Relaxed structures from a DFT study of these cases:
- C on O's site with added F near the interface of amorphous SiO2 on amorphous InGaZnO4 (model 2)
- C on O's site near the interface of amorphous SiO2 on amorphous InGaZnO4 (model 2)

They can include metastable forms and reference structures, such as a clean host or a free molecule. Learned potentials proposed many of the starting structures, and made any amorphous part.

A periodic cell (CGa20In20O149Si35Zn20, charge +4), relaxed in r2SCAN:
245
Lattice="11 0 0 0 11 0 0 0 26.7144" pbc="T T T"
O 1.21 6.929 0.087
In 10.817 9.215 0.097
Zn 8.924 1.265 0.176
O 6.912 1.447 0.239
Zn 10.731 3.512 0.475
O 7.151 3.937 0.605
O 6.492 6.862 0.667
O 6.661 9.454 0.835
Zn 5.749 0.113 0.86
O 9.561 10.68 1.017
Zn 2.759 7.74 1.053
Ga 2.46 10.573 1.079
O 9.791 8.031 1.486
Zn 2.438 2.527 1.647
Zn 10.92 6.458 1.632
O 3.76 6.315 1.712
O 4.129 0.088 1.789
O 9.607 2.498 1.818
O 1.073 4.157 1.828
O 1.495 9.121 1.796
O 9.094 5.475 1.939
O 1.506 0.889 2.139
In 8.33 9.372 2.241
Zn 10.433 0.721 2.491
In 7.905 3.49 2.607
In 5.572 6.685 2.564
O 3.467 3.317 3.014
In 2.71 5.258 3.147
O 1.017 6.733 3.317
O 7.299 7.767 3.288
Ga 4.509 10.245 3.435
O 6.633 2.095 3.46
In 0.089 3.442 3.485
Ga 8.431 6.248 3.503
O 6.783 5.152 3.561
Ga 1.606 8.543 3.606
O 8.907 10.85 3.644
O 3.522 8.691 3.685
O 6.322 10.242 3.703
Zn 4.796 2.368 3.985
Zn 1.844 0.712 4.173
O 9.299 4.068 4.229
O 0.16 1.624 4.381
O 4.385 6.181 4.423
O 3.757 0.601 4.464
Ga 7.31 0.705 4.494
O 0.889 9.919 4.639
O 1.578 4.511 4.938
O 9.295 6.817 5.016
Zn 6.842 8.698 5.051
Zn 10.082 0.071 5.255
Ga 5.828 5.147 5.285
In 0.31 6.286 5.49
Ga 3.757 7.64 5.513
O 1.852 7.719 5.623
O 4.715 3.638 5.656
O 8.6 1.284 5.824
Ga 2.848 3.635 6.048
O 6.655 6.714 5.999
O 5.027 8.973 5.956
O 6.112 0.938 6.108
In 9.311 3.176 6.148
O 8.173 9.508 6.245
O 7.378 4.242 6.367
In 4.259 0.02 6.464
O 2.544 1.837 6.536
Ga 8.333 5.948 6.523
Ga 1.105 9.4 6.514
O 10.075 5.148 6.812
O 0.081 10.933 6.971
Zn 6.214 2.722 7.064
O 4.076 6.653 7.15
Zn 7.722 0.167 7.317
O 2.704 9.832 7.322
Zn 5.734 7.693 7.465
O 10.874 8.275 7.464
Ga 0.981 1.388 7.585
O 10.748 2.745 7.62
Ga 9.051 8.665 7.606
O 2.606 4.228 7.788
O 8.315 6.992 8.098
Zn 0.45 4.458 8.162
O 4.498 0.528 8.534
O 7.398 1.691 8.5
Zn 3.457 2.493 8.492
Ga 3.025 6.002 8.473
O 1.199 6.172 8.582
O 5.261 3.239 8.782
O 8.353 9.802 8.93
O 5.499 8.641 9.059
O 1.849 1.645 9.203
Ga 0.675 7.797 9.246
In 3.629 9.668 9.207
O 7.522 4.692 9.486
Ga 8.184 2.838 9.64
Ga 8.784 6.167 9.736
O 2.77 7.773 9.788
Ga 5.747 4.623 9.908
O 0.66 9.582 9.948
O 10.204 4.771 10.024
In 5.668 1.316 10.055
O 4.045 5.482 10.057
Zn 9.81 9.884 10.147
O 10.085 7.502 10.19
C 9.81 3.555 10.367
In 6.928 8.846 10.51
Ga 2.284 1.604 10.97
O 4.026 2.376 11.021
O 3.283 10.692 11.057
O 7.35 2.112 11.184
O 7.816 6.921 11.189
Ga 3.713 7.118 11.339
O 6.016 10.618 11.337
O 10.28 3.037 11.373
Ga 3.6 4.11 11.567
O 8.652 9.626 11.728
O 1.86 3.409 11.829
O 5.684 4.578 11.832
In 1.501 9.846 11.811
O 5.361 7.881 11.937
O 0.937 0.864 12.008
Zn 0.345 4.622 12.191
In 9.579 7.777 12.349
O 2.811 8.286 12.516
In 7.522 0.34 12.614
O 3.198 5.649 12.552
Zn 7.008 3.351 12.718
O 0.046 6.383 12.702
In 4.408 9.823 12.791
In 6.67 6.33 12.889
O 8.146 4.724 13.514
O 0.432 9.069 13.541
In 0.838 2.09 13.625
Zn 1.456 7.26 13.56
O 6.247 1.91 13.667
O 9.129 0.811 13.752
O 10.558 3.636 13.945
O 2.603 10.595 13.873
O 8.219 7.489 13.952
O 5.809 10.518 14.177
In 3.443 5.204 14.541
O 5.322 6.294 14.539
O 2.509 3.159 14.558
Si 1.317 9.999 14.615
Si 9.208 4.192 14.682
Si 5.763 0.989 14.908
O 0.305 0.258 14.962
Si 9.628 0.081 15.084
O 9.052 9.583 15.215
O 2.16 6.645 15.309
Si 8.247 8.197 15.431
O 4.301 1.405 15.479
O 8.331 3.094 15.479
O 9.761 5.219 15.815
Si 5.403 7.312 15.847
O 4.111 8.288 15.81
O 6.678 8.267 15.844
Si 3.3 2.578 15.868
O 1.598 9.136 15.943
O 6.757 1.123 16.177
O 4.143 4.011 16.207
Si 2.599 7.912 16.282
O 9.326 0.862 16.446
Si 8.119 1.916 16.565
O 8.934 7.437 16.661
O 2.28 2.172 17.007
O 5.269 6.264 17.079
Si 9.406 5.991 17.205
Si 4.824 4.783 17.541
O 2.579 7.57 17.824
O 6.035 3.873 17.99
O 8.265 5.185 18.025
O 8.18 2.506 18.055
O 10.614 6.252 18.242
O 0.421 0.822 18.294
Si 1.696 1.822 18.48
Si 7.536 3.87 18.621
O 3.655 4.833 18.62
O 1.233 3.196 19.183
O 2.855 1.069 19.335
O 9.838 9.74 19.32
Si 2.601 7.918 19.413
Si 10.73 0.089 19.572
O 3.057 9.438 19.654
Si 10.867 6.57 19.827
O 1.14 7.553 19.965
O 7.486 3.822 20.223
Si 3.776 5.359 20.169
O 3.652 6.96 20.158
Si 2.579 10.819 20.349
O 9.778 1.13 20.382
O 9.674 7.412 20.536
Si 1.189 3.936 20.625
O 0.1 5.138 20.569
O 0.985 10.73 20.552
O 5.237 5.041 20.681
Si 9.267 8.974 20.674
O 2.623 4.602 20.986
O 7.672 9.019 21.007
Si 6.505 4.378 21.389
O 0.927 2.784 21.732
O 3.283 0.083 21.767
Si 9.307 0.58 21.838
O 9.808 9.988 21.885
O 7.692 0.503 21.968
O 7.255 5.534 22.199
O 5.543 9.871 22.215
Si 7.142 9.977 22.226
O 5.942 3.173 22.311
Si 4.347 10.695 22.904
O 9.952 1.531 22.974
Si 0.394 2.25 23.146
O 9.509 4.938 23.371
O 8.813 7.371 23.407
Si 8.175 5.875 23.466
O 4.987 1.016 23.591
Si 5.351 2.582 23.668
O 7.687 9.648 23.735
O 1.31 1.197 24.008
O 3.656 9.798 24.069
O 3.952 3.296 24.176
O 0.438 3.496 24.18
O 0.813 6.032 24.352
Si 8.766 8.64 24.402
Si 10.675 4.879 24.452
O 6.456 2.849 24.838
O 7.383 5.608 24.826
O 3.055 7.332 24.944
O 10.168 9.229 24.887
Si 3.888 8.703 25.219
O 5.474 8.373 25.346
Si 1.942 6.283 25.474
Si 1.101 1.25 25.613
Si 3.408 3.45 25.678
O 8.071 8.089 25.819
O 2.678 4.869 25.891
O 10.096 4.9 26.006
O 10.684 1.846 26.132
O 2.321 2.285 26.235
O 1.354 10.797 26.29
Si 6.283 2.889 26.438
Si 6.595 8.219 26.481
O 4.665 3.126 26.707
In 8.183 5.711 26.677
O 3.476 9.226 26.705

A periodic cell (CGa20In20O149Si35Zn20, charge +3, net moment 1 μB), relaxed in r2SCAN:
245
Lattice="11 0 0 0 11 0 0 0 26.7144" pbc="T T T"
O 7.016 1.451 0.02
In 8.441 5.852 0.097
O 3.484 9.012 0.141
O 7.273 3.96 0.515
Zn 10.749 3.496 0.625
O 6.742 6.971 0.77
O 9.633 10.466 0.755
Zn 5.839 0.245 0.885
O 6.719 9.528 0.862
Ga 2.509 10.482 1.043
Zn 2.651 7.522 1.234
O 9.734 7.714 1.159
O 4.164 0.101 1.722
O 3.947 6.194 1.686
Zn 2.439 2.534 1.751
O 1.381 9.181 1.784
O 9.715 2.479 2.047
O 1.092 4.075 2.007
Zn 10.517 0.631 2.078
O 1.498 0.869 2.086
O 9.071 5.343 2.106
In 8.471 9.116 2.101
Zn 10.74 6.543 2.299
In 7.903 3.507 2.539
In 5.705 6.665 2.572
O 6.548 2.002 3.047
O 1.495 6.839 2.951
O 3.553 3.264 3.088
In 2.83 5.201 3.181
O 9.05 10.733 3.338
Ga 4.52 10.319 3.396
O 7.451 7.689 3.456
Ga 1.602 8.612 3.608
In 10.996 3.492 3.681
O 6.761 5.111 3.683
O 3.517 8.802 3.693
O 6.326 10.221 3.723
Ga 8.498 6.026 3.83
Ga 7.489 0.671 3.887
Zn 1.839 0.759 4.059
Zn 4.878 2.34 4.168
O 10.041 6.885 4.348
O 3.704 0.603 4.428
O 9.175 4.17 4.438
O 4.465 6.354 4.404
O 0.817 10.022 4.561
O 0.39 1.799 4.71
Zn 10.125 0.272 5.006
O 1.543 4.684 5.055
Zn 6.812 8.716 5.087
O 8.497 1.413 5.262
Ga 5.739 5.283 5.359
Ga 3.71 7.786 5.438
O 1.776 7.869 5.539
O 4.576 3.81 5.667
O 5.805 1.291 5.936
In 0.271 6.365 5.921
Ga 2.766 3.727 6.128
O 4.992 9.078 6.058
O 6.689 6.828 6.211
In 8.94 3.209 6.33
O 8.032 9.682 6.284
Ga 0.964 9.525 6.429
In 4.116 0.179 6.483
O 7.063 4.317 6.478
O 2.602 1.917 6.595
Zn 7.411 0.446 6.682
O 10.875 0.034 6.858
O 4.022 6.699 6.996
Zn 5.923 2.823 7.111
O 9.601 5.409 7.122
Ga 0.879 1.51 7.265
O 10.752 2.966 7.341
Ga 7.821 5.867 7.326
O 2.541 9.969 7.283
O 10.706 8.469 7.493
Zn 5.535 7.839 7.562
Ga 8.956 9.123 7.729
O 7.866 1.965 7.857
O 2.614 4.261 7.918
O 1.055 6.273 7.953
Zn 0.131 4.577 8.268
Ga 2.974 6.063 8.329
O 4.734 0.25 8.527
O 8.094 7.613 8.496
Zn 3.209 2.665 8.838
O 5.327 3.046 8.905
O 1.587 1.498 9.028
O 7.548 5.15 9.144
Ga 0.648 7.812 9.11
In 3.473 9.643 9.12
O 8.28 10.283 9.123
O 2.575 7.64 9.445
O 5.223 8.323 9.421
Ga 8.253 1.28 9.456
Ga 5.87 4.576 9.741
O 4.325 5.657 9.766
Ga 8.784 6.424 9.792
O 0.609 9.521 10.012
O 9.87 1.202 10.255
C 0.546 4.05 10.269
O 10.43 7.017 10.287
In 5.113 1.158 10.378
Ga 0.501 1.973 10.395
Zn 9.892 10.24 10.381
In 6.976 8.807 10.517
O 3.602 2.599 10.778
O 7.203 1.766 10.94
Ga 4.14 7.198 10.904
O 1.208 4.725 10.974
O 3.526 10.687 10.965
O 8.007 6.939 11.352
O 6.009 10.459 11.442
Ga 3.827 4.088 11.736
O 5.829 4.477 11.672
In 1.645 10.246 11.676
O 8.667 9.534 11.752
O 0.963 1.248 12.022
O 2.933 8.347 11.959
O 5.567 7.792 12.06
O 3.44 5.84 12.293
Zn 7.093 3.147 12.44
Zn 1.771 6.953 12.461
In 9.74 7.817 12.48
In 7.498 0.181 12.67
In 4.446 9.636 12.79
In 6.799 6.197 12.885
O 0.151 6.436 13.116
O 0.327 9.219 13.077
O 3.017 3.48 13.314
O 8.134 4.482 13.449
O 6.222 1.857 13.542
In 1.247 2.273 13.724
O 9.026 0.752 13.845
O 2.505 10.434 13.75
O 10.621 3.644 14.042
O 8.3 7.301 14.029
O 5.708 10.496 14.21
In 3.586 5.106 14.394
Si 1.153 9.793 14.38
O 5.483 6.023 14.533
Si 9.156 4.013 14.646
Zn 0.397 5.458 14.717
Si 5.656 1.014 14.82
O 0.228 10.969 15.029
Si 9.588 10.973 15.129
O 8.957 9.475 15.204
O 4.172 1.482 15.268
O 3.96 7.929 15.435
Si 8.159 8.101 15.436
O 2.091 6.127 15.463
O 1.399 8.65 15.493
O 1.789 2.729 15.583
O 8.344 3.016 15.582
Si 5.362 7.146 15.739
O 6.557 8.198 15.735
O 9.702 5.197 15.761
O 6.621 1.151 16.12
Si 2.48 7.62 16.079
Si 3.247 2.454 16.158
O 4.058 3.955 16.209
O 9.214 0.716 16.509
Si 8.025 1.798 16.602
O 8.749 7.35 16.731
O 5.199 6.22 17.051
Si 9.303 5.924 17.222
Si 4.735 4.734 17.522
O 3.087 1.95 17.653
O 2.594 7.699 17.656
O 5.949 3.838 18.003
O 8.233 5.019 17.983
O 8.023 2.363 18.107
O 10.559 6.196 18.184
O 0.707 0.819 18.409
Si 7.437 3.767 18.639
O 3.62 4.859 18.648
Si 1.968 1.806 18.806
O 9.845 9.801 19.248
O 1.361 3.233 19.261
Si 2.597 7.987 19.261
Si 10.824 0.081 19.572
O 3.023 9.504 19.567
Si 10.863 6.593 19.757
O 1.132 7.579 19.777
O 2.857 1.142 19.981
O 3.648 7.054 20.03
O 7.429 3.833 20.237
Si 3.793 5.461 20.161
O 9.89 1.17 20.348
O 9.671 7.459 20.437
O 0.131 5.194 20.539
Si 9.251 9.022 20.593
O 0.935 10.55 20.637
Si 2.534 10.678 20.582
Si 1.248 4.018 20.678
O 5.278 5.222 20.669
O 7.655 9.077 20.932
O 2.658 4.741 21.044
Si 6.459 4.423 21.405
Si 9.337 0.62 21.779
O 0.951 2.89 21.798
O 9.775 10.011 21.823
O 7.713 0.571 21.857
O 3.138 10.626 22.048
O 5.766 3.212 22.214
Si 7.179 10.044 22.179
O 7.249 5.442 22.337
O 5.587 9.896 22.279
O 9.98 1.532 22.946
Si 4.38 10.632 23.054
Si 0.412 2.267 23.177
O 8.727 7.421 23.335
O 9.563 5.001 23.442
O 4.928 1.078 23.514
Si 5.281 2.638 23.62
Si 8.203 5.895 23.553
O 7.787 9.776 23.674
O 1.329 1.212 24.026
O 3.907 3.34 24.184
O 0.407 3.453 24.261
O 0.907 5.978 24.286
Si 8.812 8.697 24.325
O 3.854 9.894 24.382
Si 10.735 4.881 24.518
O 6.459 2.943 24.711
O 10.275 9.177 24.742
O 3.174 7.322 24.788
O 7.535 5.701 24.982
Si 2.035 6.335 25.384
O 5.533 8.266 25.432
Si 3.959 8.626 25.356
Si 1.173 1.261 25.645
Si 3.444 3.499 25.719
O 8.123 8.273 25.766
O 2.734 4.933 25.93
O 10.227 4.888 26.084
O 10.734 1.793 26.232
O 1.486 10.787 26.233
O 2.35 2.34 26.27
Si 6.384 2.953 26.329
Si 6.695 8.279 26.512
Zn 8.939 0.99 26.552
O 1.287 7.119 26.595
In 0.004 8.957 26.643
O 4.764 3.148 26.659

A periodic cell (CGa20In20O149Si35Zn20, charge +3, net moment 1 μB), relaxed in r2SCAN:
245
Lattice="11 0 0 0 11 0 0 0 26.7144" pbc="T T T"
Zn 8.97 1.113 0.141
O 7.002 1.476 0.075
In 8.421 5.844 0.115
O 1.328 6.986 0.073
O 3.558 9.111 0.12
O 7.226 4.008 0.539
Zn 10.696 3.41 0.564
O 6.746 6.989 0.762
Zn 5.854 0.237 0.896
O 6.76 9.537 0.872
O 9.729 10.495 0.889
Ga 2.527 10.551 1.036
O 9.804 7.687 1.115
Zn 2.799 7.688 1.229
O 4.191 0.115 1.737
Zn 2.407 2.589 1.716
Zn 0.068 6.283 1.676
O 3.938 6.287 1.726
O 9.492 2.382 1.769
O 1.481 9.149 1.777
O 0.97 4.191 1.94
O 1.562 0.889 2.034
O 9.134 5.357 2.14
In 8.538 9.092 2.093
Zn 10.532 0.705 2.316
In 7.879 3.514 2.55
In 5.752 6.7 2.584
O 6.504 2.017 3.094
O 3.464 3.34 3.08
In 2.833 5.309 3.212
O 1.233 6.786 3.209
O 7.505 7.697 3.444
Ga 4.487 10.311 3.4
O 8.947 10.693 3.389
Ga 1.58 8.61 3.616
In 0.046 3.616 3.721
O 6.782 5.135 3.674
O 3.501 8.78 3.685
Ga 8.569 6.046 3.838
O 6.263 10.179 3.78
Ga 7.393 0.639 3.927
Zn 1.818 0.777 4.079
Zn 4.814 2.361 4.131
O 0.129 1.651 4.171
O 3.679 0.613 4.418
O 9.175 4.091 4.412
O 4.474 6.374 4.398
O 0.77 10.016 4.557
Zn 10.001 0.186 5.04
O 1.561 4.662 5.015
O 9.606 6.796 5.115
Zn 6.856 8.689 5.122
O 8.404 1.345 5.307
Ga 5.744 5.287 5.334
Ga 3.747 7.81 5.465
O 4.567 3.819 5.647
O 1.841 7.964 5.589
In 0.445 6.423 5.794
O 5.762 1.302 5.967
Ga 2.771 3.716 6.131
O 4.985 9.077 6.119
O 6.645 6.817 6.242
In 8.867 3.109 6.286
O 8.034 9.715 6.283
O 2.446 1.911 6.393
O 7.082 4.285 6.414
In 4.089 0.189 6.492
Ga 0.94 9.617 6.453
O 10.865 0.166 6.81
Zn 7.319 0.427 6.785
O 4.001 6.655 6.989
Zn 5.889 2.841 7.13
O 10.783 3.131 7.073
Ga 0.842 1.61 7.31
O 2.488 10.096 7.318
Ga 7.667 5.792 7.39
O 10.691 8.607 7.519
Zn 5.515 7.788 7.628
Ga 8.912 9.166 7.764
O 7.819 2.045 7.884
O 2.524 4.282 7.884
O 0.977 6.303 7.851
O 9.351 5.497 8.043
Zn 0.149 4.599 8.269
Ga 2.869 6.121 8.303
O 4.789 0.175 8.513
O 7.997 7.832 8.684
O 5.175 3.032 8.885
O 1.506 1.72 9.045
Zn 3.132 2.839 8.991
O 7.018 5.487 9.125
Ga 0.594 7.937 9.087
In 3.46 9.627 9.121
O 8.281 10.438 9.068
O 2.459 7.722 9.326
Ga 8.234 1.327 9.473
O 5.121 8.244 9.476
Ga 8.844 6.368 9.668
Ga 5.623 4.584 9.76
O 4.04 5.61 9.824
O 0.612 9.684 9.973
O 9.842 1.245 10.298
C 10.726 3.989 10.257
O 10.439 7.176 10.296
In 5.085 1.129 10.353
Zn 9.851 10.269 10.369
Ga 0.454 2.045 10.494
In 6.989 8.688 10.482
O 9.771 4.4 10.817
O 7.137 1.771 10.928
O 3.571 2.579 10.866
Ga 4.148 7.156 10.93
O 3.511 10.709 10.95
O 8.064 6.815 11.307
O 6.009 10.388 11.382
O 5.732 4.45 11.691
O 8.65 9.501 11.714
In 1.629 10.282 11.666
Ga 3.788 4.042 11.864
O 2.949 8.335 11.879
O 0.972 1.279 12.062
O 5.582 7.727 12.068
O 3.355 5.812 12.35
Zn 7.062 3.135 12.421
In 9.745 7.753 12.379
Zn 1.743 7.017 12.46
In 7.47 0.134 12.629
In 4.456 9.615 12.74
In 6.84 6.157 12.861
O 0.158 6.362 13.056
O 0.358 9.148 13.053
O 2.942 3.472 13.418
O 6.213 1.83 13.528
O 8.1 4.44 13.471
O 2.51 10.4 13.722
O 8.986 0.718 13.821
In 1.197 2.218 13.828
O 8.331 7.28 13.999
O 10.598 3.606 14.073
O 5.694 10.473 14.179
In 3.554 5.139 14.433
Si 1.155 9.766 14.353
O 5.491 5.993 14.507
Si 9.131 3.989 14.662
Zn 0.371 5.454 14.691
Si 5.657 0.986 14.805
O 0.221 10.97 14.951
Si 9.574 10.951 15.097
O 8.98 9.446 15.208
O 4.183 1.468 15.276
O 3.949 7.883 15.392
Si 8.165 8.075 15.402
O 2.042 6.128 15.502
O 1.401 8.666 15.507
O 8.322 3.004 15.61
O 1.775 2.644 15.68
Si 5.372 7.128 15.696
O 6.557 8.192 15.674
O 9.691 5.186 15.757
O 6.631 1.095 16.103
Si 2.477 7.62 16.081
Si 3.27 2.438 16.179
O 4.056 3.956 16.212
O 9.233 0.704 16.482
Si 8.022 1.76 16.601
O 8.703 7.318 16.721
O 5.22 6.22 17.025
Si 9.305 5.914 17.219
Si 4.758 4.738 17.511
O 2.645 7.729 17.649
O 3.175 1.967 17.693
O 5.975 3.842 17.985
O 8.287 4.975 18.009
O 8.007 2.312 18.113
O 10.569 6.233 18.161
O 0.759 0.849 18.404
Si 7.453 3.734 18.637
O 3.66 4.882 18.652
Si 2.018 1.836 18.811
O 9.883 9.836 19.231
O 1.404 3.263 19.256
Si 2.64 8.011 19.253
Si 10.865 0.112 19.559
O 3.059 9.531 19.558
Si 10.892 6.62 19.732
O 1.173 7.592 19.755
O 2.883 1.175 20.006
O 3.695 7.084 20.026
O 7.431 3.803 20.236
Si 3.83 5.489 20.161
O 9.933 1.201 20.337
O 9.713 7.494 20.426
O 0.152 5.222 20.515
Si 9.293 9.056 20.576
O 0.968 10.565 20.626
Si 2.565 10.701 20.574
Si 1.277 4.055 20.667
O 5.304 5.233 20.691
O 7.697 9.106 20.913
O 2.68 4.788 21.042
Si 6.483 4.414 21.408
O 7.753 0.599 21.848
Si 9.376 0.653 21.769
O 0.982 2.94 21.799
O 9.812 10.043 21.812
O 3.176 10.642 22.036
O 5.791 3.21 22.229
Si 7.226 10.069 22.163
O 7.294 5.425 22.335
O 5.633 9.917 22.255
O 10.015 1.573 22.932
Si 4.421 10.636 23.03
Si 0.444 2.304 23.172
O 8.742 7.432 23.33
O 4.966 1.069 23.537
O 9.601 5.026 23.462
Si 5.311 2.632 23.634
Si 8.229 5.905 23.553
O 7.827 9.79 23.658
O 1.367 1.234 23.997
O 3.925 3.325 24.186
O 0.451 3.487 24.269
Si 8.842 8.709 24.318
O 3.871 9.859 24.326
O 0.923 6.019 24.386
Si 10.759 4.901 24.545
O 6.468 2.954 24.739
O 10.318 9.155 24.739
O 3.162 7.323 24.915
O 7.555 5.715 24.982
Si 3.996 8.646 25.349
O 5.565 8.274 25.423
Si 2.061 6.292 25.494
Si 1.188 1.236 25.613
Si 3.463 3.455 25.719
O 8.149 8.3 25.763
O 2.763 4.886 25.972
O 10.24 4.908 26.116
O 10.762 1.771 26.175
O 1.505 10.755 26.196
O 2.37 2.303 26.262
Si 6.382 2.957 26.357
Si 6.726 8.304 26.507
O 4.76 3.126 26.681
In 10.996 9.05 26.661

A periodic cell (CGa20In20O149Si35Zn20, charge +2), relaxed in r2SCAN:
245
Lattice="11 0 0 0 11 0 0 0 26.7144" pbc="T T T"
O 7.019 1.48 0.098
In 8.467 5.861 0.075
O 3.54 9.016 0.121
Zn 9.031 1.125 0.161
O 7.259 3.994 0.506
Zn 10.743 3.485 0.558
O 6.741 6.955 0.721
Zn 5.889 0.215 0.895
O 6.779 9.513 0.853
O 9.755 10.486 0.883
O 9.764 7.704 1.138
Ga 2.563 10.473 1.052
Zn 2.695 7.529 1.199
O 3.987 6.201 1.65
O 4.237 0.043 1.746
Zn 2.392 2.508 1.658
O 9.58 2.369 1.79
O 1.45 9.142 1.78
O 1.05 4.045 1.966
O 1.621 0.812 2.102
O 9.112 5.308 2.063
In 8.524 9.126 2.098
Zn 10.774 6.512 2.247
Zn 10.601 0.643 2.332
In 7.913 3.455 2.493
In 5.748 6.641 2.542
O 1.522 6.793 2.931
O 3.532 3.259 2.955
In 2.865 5.188 3.119
O 6.598 1.965 3.167
O 7.507 7.636 3.404
Ga 4.575 10.25 3.411
O 9.02 10.682 3.412
O 6.787 5.058 3.625
Ga 1.661 8.565 3.592
In 0.05 3.508 3.689
O 3.572 8.728 3.66
O 6.373 10.167 3.726
Ga 8.535 5.98 3.78
Zn 4.852 2.331 3.95
Ga 7.481 0.618 4.066
Zn 1.91 0.749 4.147
O 0.179 1.576 4.259
O 9.165 4.05 4.338
O 10.111 6.769 4.316
O 3.832 0.601 4.435
O 4.464 6.227 4.38
O 0.921 9.958 4.596
O 1.606 4.558 5.011
Zn 10.067 0.049 5.08
Zn 6.928 8.689 5.054
Ga 5.772 5.163 5.295
O 8.523 1.3 5.415
Ga 3.772 7.699 5.408
O 1.847 7.774 5.516
O 4.64 3.595 5.568
In 0.374 6.255 5.879
O 5.032 9.03 5.939
Ga 2.814 3.55 6.087
O 6.726 6.747 6.065
O 8.295 9.567 6.162
O 6.008 0.99 6.324
O 2.395 1.748 6.343
In 8.982 3.158 6.279
Ga 1.058 9.423 6.448
In 4.173 0.098 6.487
O 7.05 4.226 6.456
O 9.598 5.319 6.9
O 10.923 10.926 6.86
O 4.123 6.646 6.989
Zn 7.701 0.281 7.069
Zn 5.926 2.733 7.089
O 10.893 3.073 7.212
Ga 7.842 5.823 7.235
Ga 0.786 1.473 7.294
O 2.637 9.862 7.28
Zn 5.655 7.818 7.428
O 10.885 8.336 7.57
Ga 9.077 8.891 7.659
O 3.062 4.013 7.866
O 1.291 6.079 7.879
O 8.281 1.935 7.952
Zn 10.947 4.668 8.302
Ga 3.114 5.868 8.268
O 8.209 7.393 8.32
O 4.24 0.7 8.62
Zn 3.017 2.364 8.892
O 8.241 10.012 8.917
O 5.366 8.728 9.039
O 1.34 1.462 9.064
O 5.992 2.977 9.106
O 7.388 5.172 9.07
In 3.503 9.662 9.145
Ga 0.621 7.523 9.212
Ga 7.874 2.586 9.55
O 2.53 7.681 9.62
O 10.484 6.076 9.687
Ga 5.772 4.678 9.837
O 4.266 5.726 9.789
Ga 8.685 6.303 9.806
Zn 9.588 10.561 10.173
Ga 0.024 1.384 10.344
In 5.182 1.263 10.406
In 6.888 8.95 10.401
C 9.329 3.578 10.501
O 10.989 8.87 10.523
O 10.57 3.284 10.637
O 3.76 2.748 10.667
O 3.266 10.573 10.989
Ga 3.691 7.127 11.144
O 7.212 1.917 11.201
O 8.899 4.538 11.215
O 7.986 7.189 11.227
O 5.845 10.567 11.412
O 8.481 9.803 11.695
In 1.391 10.054 11.694
Ga 3.806 4.069 11.847
O 5.778 4.622 11.772
O 5.352 7.836 11.837
O 0.832 1.123 12.006
O 3.112 5.736 12.276
In 9.653 8.201 12.369
O 2.754 8.343 12.353
Zn 10.403 4.863 12.495
O 10.917 6.593 12.624
In 7.345 0.3 12.706
Zn 7.037 3.333 12.705
In 6.716 6.41 12.825
In 4.29 9.75 12.774
Zn 1.492 7.271 13.339
O 3.05 3.412 13.391
O 0.359 9.161 13.435
O 6.1 1.972 13.643
In 1.226 2.127 13.716
O 8.067 4.669 13.708
O 10.395 3.457 13.797
O 2.407 10.73 13.782
O 8.864 0.722 13.947
O 8.232 7.509 13.886
O 5.608 10.576 14.179
In 3.391 5.181 14.411
O 5.285 6.276 14.428
Si 1.173 10.051 14.566
Si 9.174 4.02 14.77
Si 5.559 1.065 14.879
O 0.144 0.211 15.054
Si 9.509 0.004 15.208
O 2.128 6.653 15.158
O 9.091 9.444 15.299
O 4.089 1.516 15.355
Si 8.22 8.098 15.408
O 1.695 2.764 15.553
O 8.334 2.955 15.614
O 4.075 8.297 15.641
Si 5.348 7.293 15.732
O 9.862 5.032 15.842
O 6.64 8.226 15.771
O 1.564 9.125 15.82
Si 2.569 7.912 16.138
O 6.536 1.147 16.172
Si 3.144 2.537 16.156
O 3.941 4.059 16.203
O 9.102 0.661 16.619
O 8.831 7.226 16.596
Si 7.948 1.782 16.654
O 5.164 6.282 16.982
Si 9.411 5.843 17.184
Si 4.704 4.817 17.493
O 3.014 2.068 17.663
O 2.589 7.618 17.698
O 5.943 3.931 17.93
O 8.288 5.02 17.992
O 7.933 2.368 18.147
O 10.585 6.212 18.221
O 0.664 0.874 18.413
Si 7.414 3.818 18.615
O 3.639 4.928 18.668
Si 1.915 1.868 18.816
O 1.312 3.29 19.28
Si 2.58 8.001 19.282
O 9.829 9.83 19.254
O 2.998 9.537 19.526
Si 10.797 0.116 19.574
Si 10.855 6.62 19.781
O 1.119 7.618 19.822
O 2.829 1.18 19.961
O 3.634 7.101 20.089
O 7.383 3.88 20.212
Si 3.788 5.506 20.191
O 9.867 1.194 20.367
O 9.658 7.487 20.451
O 0.12 5.239 20.599
Si 9.247 9.047 20.6
O 0.923 10.584 20.626
Si 2.52 10.709 20.552
Si 1.231 4.059 20.705
O 5.26 5.272 20.73
O 7.652 9.107 20.937
O 2.651 4.768 21.055
Si 6.462 4.46 21.411
Si 9.34 0.639 21.806
O 0.961 2.901 21.8
O 9.778 10.03 21.833
O 7.718 0.59 21.9
O 3.148 10.638 22.007
O 5.804 3.235 22.227
Si 7.186 10.058 22.198
O 7.289 5.475 22.316
O 5.594 9.912 22.282
O 10.006 1.545 22.962
Si 4.374 10.647 23.032
Si 0.44 2.274 23.184
O 8.791 7.429 23.333
O 9.606 5.004 23.41
O 4.908 1.097 23.491
Si 8.251 5.906 23.532
Si 5.302 2.646 23.62
O 7.796 9.758 23.68
O 1.377 1.215 24.004
O 3.939 3.375 24.175
O 0.459 3.474 24.252
O 0.946 5.999 24.255
Si 8.853 8.706 24.326
O 3.843 9.894 24.35
Si 10.775 4.899 24.49
O 6.475 2.906 24.723
O 3.229 7.314 24.779
O 10.307 9.199 24.751
O 7.573 5.693 24.953
Si 3.997 8.637 25.332
Si 2.065 6.35 25.366
O 5.582 8.317 25.394
Si 1.221 1.242 25.626
Si 3.469 3.516 25.708
O 8.165 8.252 25.758
O 2.739 4.939 25.925
O 10.26 4.918 26.05
O 10.806 1.797 26.192
O 2.4 2.331 26.242
O 1.55 10.774 26.22
Si 6.392 2.952 26.341
Si 6.731 8.279 26.49
O 1.319 7.139 26.571
O 4.776 3.176 26.657
In 0.033 9 26.659
